Relaxed structures: P6222 NbGe2(10-11) on P63/mmc Ru(0001)

2 cells of NbGe2(10-11) on 12 of Ru(0001), with [11-2-3] along [11-20]; the film is strained by −1.1% and −3.7% in the plane and +1.4% along its normal. The learned potential PET-MAD placed the film on the substrate, for up to three pairs of terminations. DFT then relaxed up to 6 Å on each side of the interface, with the rest of the substrate held and the rest of the film rigid, and the same atoms of each slab alone.

The interface (48 Ge, 24 Nb and 72 Ru atoms), relaxed in r2SCAN+rVV10:
144
Lattice="-8.0975 0 0 2.6992 -9.3502 0 0 0 40.32" pbc="T T F"
Ru -5.397 -7.793 7.078
Ru -2.698 -7.793 7.078
Ru 0.001 -7.793 7.078
Ru -4.048 -5.455 7.078
Ru -1.349 -5.455 7.078
Ru 1.35 -5.455 7.078
Ru -5.397 -3.118 7.078
Ru -2.698 -3.118 7.078
Ru 0.001 -3.118 7.078
Ru -6.747 -0.78 7.078
Ru -4.048 -0.78 7.078
Ru -1.349 -0.78 7.078
Ru -4.049 -8.571 9.13
Ru -1.349 -8.571 9.13
Ru 1.35 -8.571 9.13
Ru -5.398 -6.233 9.13
Ru -2.699 -6.233 9.13
Ru 0 -6.233 9.13
Ru -6.748 -3.896 9.13
Ru -4.049 -3.896 9.13
Ru -1.349 -3.896 9.13
Ru -5.398 -1.558 9.13
Ru -2.699 -1.558 9.13
Ru 0 -1.558 9.13
Ru -5.399 -7.793 11.282
Ru -2.7 -7.793 11.282
Ru -0.001 -7.793 11.282
Ru -4.049 -5.455 11.282
Ru -1.35 -5.455 11.282
Ru 1.349 -5.455 11.282
Ru -5.399 -3.118 11.282
Ru -2.7 -3.118 11.282
Ru -0.001 -3.118 11.282
Ru -6.749 -0.78 11.282
Ru -4.049 -0.78 11.282
Ru -1.35 -0.78 11.282
Ru 1.362 -8.575 13.448
Ru -2.694 -6.253 13.417
Ru -5.413 -6.249 13.424
Ru 0.01 -6.249 13.423
Ru -6.75 -3.906 13.438
Ru -4.059 -3.895 13.423
Ru -1.343 -3.906 13.429
Ru -5.404 -1.564 13.438
Ru -2.694 -1.55 13.427
Ru 0.01 -1.564 13.44
Ru -4.046 -8.584 13.456
Ru -1.344 -8.576 13.45
Ru -4.067 -5.465 15.467
Ru -1.336 -5.482 15.496
Ru -2.702 -3.11 15.503
Ru -4.053 -0.792 15.539
Ru -1.332 -0.774 15.533
Ru -5.376 -7.786 15.585
Ru -2.709 -7.818 15.569
Ru 0.02 -7.788 15.588
Ru 1.325 -5.453 15.57
Ru -5.433 -3.118 15.556
Ru 0 -3.117 15.58
Ru -6.747 -0.77 15.592
Ru -2.723 -6.143 17.527
Ru -4.067 -3.953 17.525
Ru -1.31 -8.637 17.643
Ru -5.386 -6.138 17.616
Ru -1.42 -3.948 17.556
Ru -2.643 -1.536 17.59
Ru 1.371 -8.6 17.677
Ru -0.014 -6.187 17.703
Ru -6.803 -3.922 17.72
Ru -5.366 -1.552 17.685
Ru -0.043 -1.526 17.674
Ru -4.063 -8.632 17.837
Ge -2.434 -7.449 19.471
Ge -3.733 -2.676 19.491
Ge -5.405 -7.274 19.728
Ge -6.752 -2.306 19.697
Nb 0.174 -7.931 19.919
Nb -1.07 -3.212 19.9
Nb -3.657 -5.21 20.336
Nb -5.002 -0.506 20.438
Ge -1.15 -5.744 20.868
Nb 1.313 -4.991 20.874
Ge -2.475 -1.078 20.95
Nb -0.013 -0.302 20.986
Ge -5.081 -3.117 21.631
Ge -3.716 -7.766 21.669
Ge -2.57 -3.63 22.241
Ge -1.215 -8.276 22.296
Ge 1.262 -7.49 22.263
Ge -0.067 -2.826 22.265
Ge -5.097 -5.651 22.858
Ge -6.44 -0.98 22.909
Ge -0.095 -5.418 23.374
Ge -1.443 -0.746 23.418
Nb -2.594 -6.176 23.479
Nb -3.939 -1.516 23.471
Nb -5.113 -8.223 24.117
Nb -6.451 -3.55 24.113
Ge -2.626 -8.766 24.723
Nb -0.134 -7.949 24.692
Ge -3.973 -4.096 24.714
Nb -1.485 -3.28 24.675
Ge 1.639 -6.083 25.288
Ge 0.29 -1.408 25.288
Ge -4.007 -6.601 25.911
Ge -1.536 -5.805 25.912
Ge -5.357 -1.926 25.911
Ge -2.885 -1.13 25.912
Ge 1.578 -8.655 26.566
Ge 0.228 -3.98 26.566
Ge -1.54 -8.405 27.11
Ge -2.89 -3.73 27.11
Nb -4.03 -9.18 27.153
Nb -5.38 -4.505 27.153
Nb 0.201 -6.547 27.757
Nb -1.149 -1.872 27.757
Nb -2.934 -6.272 28.332
Nb -4.284 -1.597 28.332
Ge -5.417 -7.093 28.396
Ge -6.767 -2.418 28.396
Ge 0.16 -9.097 28.988
Ge -1.189 -4.421 28.988
Ge -2.988 -8.808 29.576
Ge 1.27 -4.936 29.589
Ge -4.338 -4.133 29.576
Ge -0.08 -0.261 29.589
Ge -1.252 -6.972 30.306
Ge -2.601 -2.297 30.306
Nb 1.269 -7.497 30.735
Nb -0.081 -2.822 30.735
Ge -4.359 -6.72 30.835
Ge -5.709 -2.045 30.835
Nb -2.596 -4.864 31.419
Nb -3.946 -0.189 31.419
Nb -4.388 -9.263 31.952
Nb -5.737 -4.588 31.952
Ge -0.086 -5.423 32.101
Ge -1.435 -0.748 32.101
Ge -2.659 -7.354 32.716
Ge -4.008 -2.679 32.716
Ge 0.128 -8.118 33.294
Ge -5.524 -7.045 33.256
Ge -1.222 -3.443 33.294
Ge -6.873 -2.37 33.256

The strained slab of P6222 NbGe2(10-11) alone (48 Ge and 24 Nb atoms), relaxed in r2SCAN+rVV10:
72
Lattice="-8.0975 0 0 2.6992 -9.3502 0 0 0 28" pbc="T T F"
Ge -2.33 -7.469 6.971
Ge -3.679 -2.792 6.972
Ge -5.489 -6.924 7.489
Ge -6.838 -2.249 7.489
Nb 0.256 -7.94 7.715
Nb -1.093 -3.263 7.714
Nb -3.625 -5.237 8.291
Nb -4.974 -0.562 8.291
Ge -1.127 -5.833 8.51
Ge -2.477 -1.158 8.515
Nb 1.292 -4.925 8.859
Nb -0.058 -0.251 8.86
Ge -3.653 -7.774 9.235
Ge -5.003 -3.098 9.235
Ge -1.187 -8.27 10.024
Ge 1.291 -7.479 10.045
Ge -2.536 -3.596 10.024
Ge -0.059 -2.803 10.045
Ge -5.069 -5.652 10.669
Ge -6.418 -0.977 10.669
Nb -2.59 -6.189 11.214
Ge -0.104 -5.429 11.159
Nb -3.939 -1.514 11.213
Ge -1.453 -0.753 11.16
Nb -5.098 -8.23 11.887
Nb -6.447 -3.555 11.888
Ge -2.612 -8.764 12.471
Nb -0.125 -7.963 12.459
Ge -3.961 -4.089 12.471
Nb -1.474 -3.288 12.459
Ge 1.65 -6.085 13.055
Ge 0.3 -1.41 13.055
Ge -3.997 -6.603 13.677
Ge -1.526 -5.807 13.679
Ge -5.347 -1.928 13.677
Ge -2.875 -1.132 13.679
Ge 1.588 -8.657 14.333
Ge 0.238 -3.982 14.333
Nb -4.02 -9.182 14.919
Ge -1.53 -8.408 14.877
Nb -5.37 -4.507 14.919
Ge -2.88 -3.733 14.877
Nb 0.211 -6.549 15.524
Nb -1.139 -1.874 15.524
Nb -2.924 -6.274 16.098
Nb -4.274 -1.599 16.098
Ge -5.407 -7.095 16.162
Ge -6.757 -2.42 16.162
Ge 0.171 -9.099 16.754
Ge -1.179 -4.424 16.754
Ge -2.978 -8.81 17.343
Ge -4.328 -4.135 17.343
Ge 1.28 -4.938 17.355
Ge -0.069 -0.263 17.355
Ge -1.242 -6.974 18.072
Ge -2.591 -2.299 18.072
Nb 1.279 -7.5 18.502
Nb -0.071 -2.824 18.502
Ge -4.349 -6.722 18.602
Ge -5.699 -2.047 18.602
Nb -2.586 -4.867 19.186
Nb -3.935 -0.192 19.186
Nb -4.378 -9.266 19.719
Nb -5.727 -4.591 19.719
Ge -0.075 -5.425 19.867
Ge -1.425 -0.75 19.867
Ge -2.649 -7.357 20.483
Ge -3.998 -2.682 20.483
Ge -5.514 -7.047 21.023
Ge -6.863 -2.372 21.023
Ge 0.138 -8.121 21.061
Ge -1.212 -3.446 21.061

The interface (48 Ge, 24 Nb and 72 Ru atoms), relaxed in r2SCAN+rVV10:
144
Lattice="-8.0975 0 0 2.6992 -9.3502 0 0 0 40.32" pbc="T T F"
Ru -5.397 -7.793 6.919
Ru -2.698 -7.793 6.919
Ru 0.001 -7.793 6.919
Ru -4.048 -5.455 6.919
Ru -1.349 -5.455 6.919
Ru 1.35 -5.455 6.919
Ru -5.397 -3.118 6.919
Ru -2.698 -3.118 6.919
Ru 0.001 -3.118 6.919
Ru -6.747 -0.78 6.919
Ru -4.048 -0.78 6.919
Ru -1.349 -0.78 6.919
Ru -4.049 -8.571 8.971
Ru -1.349 -8.571 8.971
Ru 1.35 -8.571 8.971
Ru -5.398 -6.233 8.971
Ru -2.699 -6.233 8.971
Ru 0 -6.233 8.971
Ru -6.748 -3.896 8.971
Ru -4.049 -3.896 8.971
Ru -1.349 -3.896 8.971
Ru -5.398 -1.558 8.971
Ru -2.699 -1.558 8.971
Ru 0 -1.558 8.971
Ru -5.399 -7.793 11.123
Ru -2.7 -7.793 11.123
Ru -0.001 -7.793 11.123
Ru -4.049 -5.455 11.123
Ru -1.35 -5.455 11.123
Ru 1.349 -5.455 11.123
Ru -5.399 -3.118 11.123
Ru -2.7 -3.118 11.123
Ru -0.001 -3.118 11.123
Ru -6.749 -0.78 11.123
Ru -4.049 -0.78 11.123
Ru -1.35 -0.78 11.123
Ru -4.045 -8.57 13.278
Ru -1.336 -8.57 13.283
Ru 1.344 -8.572 13.288
Ru -5.398 -6.234 13.272
Ru -2.693 -6.242 13.284
Ru 0.002 -6.244 13.297
Ru -6.751 -3.901 13.269
Ru -4.05 -3.9 13.269
Ru -1.342 -3.912 13.277
Ru -5.384 -1.569 13.278
Ru -2.688 -1.564 13.278
Ru -0.017 -1.572 13.264
Ru -6.78 -0.805 15.327
Ru -5.419 -7.785 15.386
Ru -2.674 -7.798 15.4
Ru 0.016 -7.782 15.447
Ru -1.334 -5.462 15.411
Ru -4.039 -5.441 15.38
Ru 1.334 -5.447 15.402
Ru -5.406 -3.134 15.377
Ru -2.694 -3.142 15.364
Ru -0.013 -3.128 15.415
Ru -4.024 -0.752 15.38
Ru -1.34 -0.754 15.415
Ru -4.007 -8.652 17.365
Ru -5.397 -6.179 17.441
Ru -2.662 -1.591 17.414
Ru -5.399 -1.453 17.357
Ru -2.744 -6.214 17.485
Ru -6.833 -3.902 17.489
Ru -4.028 -3.892 17.467
Ru -1.371 -3.844 17.501
Ru -0.023 -1.553 17.484
Ru -1.373 -8.586 17.57
Ru 1.331 -8.562 17.553
Ru 0.035 -6.24 17.637
Ge -5.438 -2.822 19.224
Ge -4.095 -7.322 19.254
Ge -1.448 -5.381 19.489
Ge -2.788 -0.462 19.506
Ge 1.629 -5.944 19.734
Ge 0.295 -1.155 19.955
Nb -4.073 -4.871 20.128
Nb -5.449 -0.144 20.112
Nb -1.559 -2.874 20.541
Nb -0.158 -7.52 20.716
Ge -3.943 -2.202 21.324
Ge -2.587 -6.904 21.396
Nb -5.105 -7.807 21.515
Nb -6.47 -3.102 21.495
Ge -0.141 -4.948 21.826
Ge -1.475 -0.311 21.837
Ge -5.115 -5.232 22.525
Ge -2.605 -4.395 22.531
Ge -1.26 -9.1 22.561
Ge -6.44 -0.569 22.553
Ge 1.228 -7.031 23.225
Ge -0.128 -2.368 23.228
Ge -3.717 -7.279 23.784
Nb -1.227 -6.484 23.807
Ge -5.065 -2.619 23.758
Nb -2.582 -1.823 23.804
Nb 2.629 -9.15 24.422
Nb 1.275 -4.48 24.421
Ge 0.146 -8.606 25.034
Nb -3.682 -4.746 24.998
Ge -1.204 -3.931 25.034
Nb -5.031 -0.071 24.998
Ge -5.46 -6.604 25.608
Ge -6.81 -1.929 25.608
Ge -2.285 -6.882 26.232
Ge 0.186 -6.087 26.231
Ge -3.635 -2.207 26.232
Ge -1.163 -1.412 26.231
Ge -4.049 -8.707 26.886
Ge -5.398 -4.032 26.886
Ge -0.931 -8.957 27.43
Ge -2.28 -4.282 27.43
Nb 1.559 -8.183 27.473
Nb 0.209 -3.508 27.473
Nb -4.027 -6.147 28.051
Nb -5.377 -1.472 28.051
Nb -0.9 -6.413 28.66
Ge 1.603 -5.591 28.682
Nb -2.25 -1.738 28.66
Ge 0.254 -0.916 28.682
Ge -2.638 -8.281 29.309
Ge -3.988 -3.606 29.309
Ge 0.509 -8.57 29.897
Ge -5.087 -7.752 29.903
Ge -0.841 -3.895 29.897
Ge -6.436 -3.077 29.903
Ge -2.614 -5.742 30.681
Ge -3.964 -1.067 30.681
Ge 0.492 -5.958 31.021
Nb -5.12 -5.224 31.043
Ge -0.858 -1.283 31.021
Nb -6.47 -0.549 31.043
Nb -1.206 -7.804 31.745
Nb -2.556 -3.129 31.745
Nb 1.938 -8.066 32.266
Nb 0.588 -3.391 32.266
Ge -3.671 -7.56 32.498
Ge -5.02 -2.885 32.498
Ge -1.374 -5.282 33.015
Ge -2.724 -0.607 33.015
Ge 1.236 -5.753 33.427
Ge -0.114 -1.078 33.427

The strained slab of P6222 NbGe2(10-11) alone (48 Ge and 24 Nb atoms), relaxed in r2SCAN+rVV10:
72
Lattice="-8.0975 0 0 2.6992 -9.3502 0 0 0 28" pbc="T T F"
Ge -3.41 -7.039 6.775
Ge -4.76 -2.364 6.775
Ge -1.39 -5.247 7.274
Ge -2.74 -0.572 7.274
Ge -6.359 -5.816 7.713
Ge -7.708 -1.141 7.713
Nb -4.062 -4.682 7.952
Nb -5.412 -0.007 7.952
Nb -0.15 -7.426 8.521
Nb -1.5 -2.751 8.521
Nb -5.038 -7.736 9.162
Ge -2.576 -6.779 9.168
Nb -6.388 -3.061 9.162
Ge -3.926 -2.104 9.168
Ge -0.07 -4.886 9.595
Ge -1.42 -0.211 9.594
Ge -1.219 -9.045 10.319
Ge -5.069 -5.182 10.316
Ge -2.569 -4.37 10.319
Ge -6.419 -0.507 10.316
Ge 1.284 -7.007 10.953
Ge -0.065 -2.332 10.953
Ge -3.686 -7.242 11.545
Ge -5.036 -2.566 11.545
Nb -1.182 -6.429 11.567
Nb -2.532 -1.754 11.567
Nb -5.437 -9.107 12.182
Nb -6.787 -4.432 12.182
Ge 0.18 -8.555 12.801
Nb -3.648 -4.695 12.765
Ge -1.17 -3.88 12.801
Nb -4.997 -0.02 12.765
Ge -5.427 -6.553 13.375
Ge -6.776 -1.878 13.375
Ge -2.251 -6.831 13.999
Ge 0.22 -6.036 13.997
Ge -3.601 -2.156 13.999
Ge -1.129 -1.361 13.997
Ge -4.015 -8.656 14.653
Ge -5.365 -3.981 14.653
Ge -0.897 -8.906 15.197
Nb 1.593 -8.132 15.239
Ge -2.247 -4.231 15.197
Nb 0.243 -3.457 15.239
Nb -3.994 -6.096 15.818
Nb -5.343 -1.421 15.818
Nb -0.866 -6.362 16.427
Ge -6.461 -5.54 16.449
Nb -2.216 -1.687 16.427
Ge -7.81 -0.865 16.449
Ge -2.605 -8.23 17.076
Ge -3.954 -3.555 17.076
Ge 0.542 -8.519 17.664
Ge -5.053 -7.701 17.67
Ge -0.807 -3.844 17.664
Ge -6.403 -3.026 17.67
Ge -2.581 -5.691 18.448
Ge -3.93 -1.016 18.448
Ge 0.525 -5.907 18.788
Nb -5.087 -5.173 18.81
Ge -0.824 -1.232 18.788
Nb -6.436 -0.498 18.81
Nb -1.173 -7.753 19.512
Nb -2.522 -3.078 19.512
Nb 1.971 -8.015 20.033
Nb 0.622 -3.34 20.033
Ge -3.637 -7.509 20.265
Ge -4.987 -2.834 20.265
Ge -1.341 -5.231 20.782
Ge -2.69 -0.556 20.782
Ge 1.27 -5.702 21.193
Ge -0.08 -1.027 21.193

The interface (48 Ge, 24 Nb and 72 Ru atoms), relaxed in r2SCAN+rVV10:
144
Lattice="-8.0975 0 0 2.6992 -9.3502 0 0 0 40.32" pbc="T T F"
Ru -5.397 -7.793 6.98
Ru -2.698 -7.793 6.98
Ru 0.001 -7.793 6.98
Ru -4.048 -5.455 6.98
Ru -1.349 -5.455 6.98
Ru 1.35 -5.455 6.98
Ru -5.397 -3.118 6.98
Ru -2.698 -3.118 6.98
Ru 0.001 -3.118 6.98
Ru -6.747 -0.78 6.98
Ru -4.048 -0.78 6.98
Ru -1.349 -0.78 6.98
Ru -4.049 -8.571 9.032
Ru -1.349 -8.571 9.032
Ru 1.35 -8.571 9.032
Ru -5.398 -6.233 9.032
Ru -2.699 -6.233 9.032
Ru 0 -6.233 9.032
Ru -6.748 -3.896 9.032
Ru -4.049 -3.896 9.032
Ru -1.349 -3.896 9.032
Ru -5.398 -1.558 9.032
Ru -2.699 -1.558 9.032
Ru 0 -1.558 9.032
Ru -5.399 -7.793 11.183
Ru -2.7 -7.793 11.183
Ru -0.001 -7.793 11.183
Ru -4.049 -5.455 11.183
Ru -1.35 -5.455 11.183
Ru 1.349 -5.455 11.183
Ru -5.399 -3.118 11.183
Ru -2.7 -3.118 11.183
Ru -0.001 -3.118 11.183
Ru -6.749 -0.78 11.183
Ru -4.049 -0.78 11.183
Ru -1.35 -0.78 11.183
Ru -4.047 -8.559 13.343
Ru 1.351 -8.566 13.347
Ru -5.394 -6.248 13.34
Ru -2.693 -6.242 13.338
Ru -0.002 -6.249 13.342
Ru -6.744 -3.905 13.316
Ru -4.038 -3.892 13.333
Ru -1.355 -3.906 13.322
Ru -5.388 -1.561 13.342
Ru -2.698 -1.56 13.334
Ru -0.004 -1.563 13.335
Ru -1.348 -8.57 13.354
Ru -1.356 -5.461 15.434
Ru -4.021 -5.439 15.431
Ru 0.004 -3.172 15.398
Ru -5.419 -3.14 15.419
Ru -6.735 -0.745 15.423
Ru -1.389 -0.732 15.447
Ru -5.412 -7.831 15.468
Ru -2.713 -7.782 15.498
Ru 0.023 -7.809 15.496
Ru 1.34 -5.456 15.454
Ru -2.67 -3.087 15.471
Ru -4.024 -0.77 15.48
Ru -0.003 -1.582 17.337
Ru -5.371 -6.239 17.449
Ru -0.05 -6.221 17.534
Ru -1.318 -3.898 17.512
Ru -4.05 -3.791 17.475
Ru -5.369 -1.601 17.456
Ru -4.054 -8.544 17.622
Ru -1.383 -8.541 17.586
Ru -2.694 -6.214 17.563
Ru -6.753 -3.836 17.557
Ru -2.725 -1.555 17.619
Ru 1.389 -8.574 18.096
Ge 1.456 -5.661 19.386
Ge -4.02 -5.131 19.419
Ge 0.133 -0.964 19.53
Ge -5.358 -0.274 19.466
Ge -0.338 -7.703 19.744
Ge -1.751 -2.881 19.733
Ge -5.328 -7.853 20.212
Ge -6.687 -3.247 20.252
Nb -4.251 -2.51 20.424
Nb -2.848 -7.2 20.509
Nb -0.39 -5.142 21.09
Nb -1.73 -0.43 21.159
Nb -5.315 -5.397 21.729
Ge -2.81 -4.535 21.697
Ge -1.452 -9.232 21.767
Nb -6.641 -0.727 21.767
Ge -0.338 -2.604 22.22
Ge 1.017 -7.276 22.253
Ge -3.935 -7.534 22.889
Ge -1.45 -6.735 22.911
Ge -5.287 -2.866 22.867
Ge -2.81 -2.074 22.912
Ge 1.052 -4.678 23.549
Ge -0.292 -0.001 23.559
Ge -3.914 -4.935 24.109
Ge -5.257 -0.257 24.136
Nb -0.061 -8.823 24.177
Nb -1.418 -4.148 24.152
Nb -5.666 -6.8 24.756
Nb -7.015 -2.125 24.756
Nb -2.521 -7.072 25.351
Ge -0.043 -6.256 25.387
Nb -3.871 -2.397 25.351
Ge -1.393 -1.581 25.387
Ge -4.3 -8.93 25.961
Ge -5.65 -4.255 25.961
Ge -1.125 -9.208 26.585
Ge 1.347 -8.413 26.583
Ge -2.474 -4.533 26.585
Ge -0.003 -3.737 26.583
Ge -4.238 -6.358 27.239
Ge -5.588 -1.683 27.239
Ge -1.12 -6.608 27.783
Nb 1.37 -5.834 27.826
Ge -2.47 -1.933 27.783
Nb 0.02 -1.159 27.826
Nb -2.868 -8.467 28.399
Nb -4.218 -3.792 28.399
Nb 0.271 -8.738 28.987
Nb -1.079 -4.063 28.987
Ge -5.358 -7.915 29.13
Ge -6.708 -3.24 29.13
Ge -2.818 -5.917 29.636
Ge -4.167 -1.242 29.636
Ge 0.343 -6.16 30.238
Ge -5.275 -5.381 30.239
Ge -1.007 -1.485 30.238
Ge -6.625 -0.706 30.239
Ge -1.345 -8.018 31.049
Ge -2.694 -3.343 31.049
Nb -3.893 -7.512 31.408
Nb -5.242 -2.837 31.408
Ge 1.79 -8.279 31.929
Ge 0.44 -3.604 31.929
Nb -1.385 -5.452 32.047
Nb -2.734 -0.777 32.047
Nb -6.318 -5.748 32.542
Nb -7.668 -1.073 32.542
Ge -3.855 -5.114 32.786
Ge -5.205 -0.439 32.786
Ge -0.119 -7.524 33.362
Ge -1.468 -2.849 33.362

The strained slab of P6222 NbGe2(10-11) alone (48 Ge and 24 Nb atoms), relaxed in r2SCAN+rVV10:
72
Lattice="-8.0975 0 0 2.6992 -9.3502 0 0 0 28" pbc="T T F"
Ge -6.162 -6.059 6.803
Ge -7.509 -1.384 6.805
Ge -3.96 -4.811 6.949
Ge -5.309 -0.136 6.948
Ge -0.324 -7.664 7.571
Ge -1.675 -2.991 7.571
Ge -5.269 -8.118 8.031
Ge -6.618 -3.446 8.028
Nb -2.902 -7.058 8.228
Nb -4.252 -2.383 8.227
Nb -0.336 -5.152 8.807
Nb -1.685 -0.477 8.808
Ge -1.471 -9.194 9.351
Ge -2.821 -4.519 9.351
Nb -5.301 -5.372 9.463
Nb -6.651 -0.696 9.463
Ge 1.051 -7.273 9.909
Ge -0.298 -2.598 9.908
Ge -3.928 -7.51 10.608
Ge -1.434 -6.718 10.615
Ge -5.278 -2.835 10.607
Ge -2.783 -2.043 10.615
Ge 2.422 -9.342 11.284
Ge 1.073 -4.667 11.284
Ge -3.893 -4.897 11.812
Ge -5.243 -0.222 11.812
Nb -0.048 -8.788 11.877
Nb -1.398 -4.113 11.876
Nb -5.65 -6.772 12.473
Nb -6.999 -2.097 12.473
Nb -2.505 -7.044 13.068
Ge -0.027 -6.229 13.104
Nb -3.855 -2.369 13.068
Ge -1.377 -1.554 13.104
Ge -4.284 -8.903 13.678
Ge -5.634 -4.228 13.678
Ge -1.109 -9.181 14.302
Ge 1.363 -8.385 14.3
Ge -2.458 -4.505 14.302
Ge 0.013 -3.71 14.3
Ge -4.222 -6.331 14.956
Ge -5.572 -1.655 14.956
Ge -1.104 -6.58 15.5
Nb 1.386 -5.806 15.543
Ge -2.454 -1.905 15.5
Nb 0.036 -1.131 15.543
Nb -2.852 -8.439 16.116
Nb -4.202 -3.764 16.116
Nb 0.287 -8.711 16.704
Nb -1.063 -4.036 16.704
Ge -5.342 -7.888 16.847
Ge -6.692 -3.212 16.847
Ge -2.802 -5.889 17.353
Ge -4.151 -1.214 17.353
Ge 0.359 -6.133 17.955
Ge -5.259 -5.354 17.956
Ge -0.991 -1.458 17.955
Ge -6.609 -0.679 17.956
Ge -1.329 -7.991 18.767
Ge -2.678 -3.316 18.767
Nb -3.877 -7.485 19.125
Nb -5.226 -2.81 19.125
Ge 1.806 -8.251 19.646
Ge 0.457 -3.576 19.646
Nb -1.369 -5.424 19.764
Nb -2.718 -0.749 19.764
Nb -6.302 -5.721 20.259
Nb -7.652 -1.046 20.259
Ge -3.839 -5.087 20.503
Ge -5.188 -0.412 20.503
Ge -0.103 -7.496 21.079
Ge -1.452 -2.821 21.079
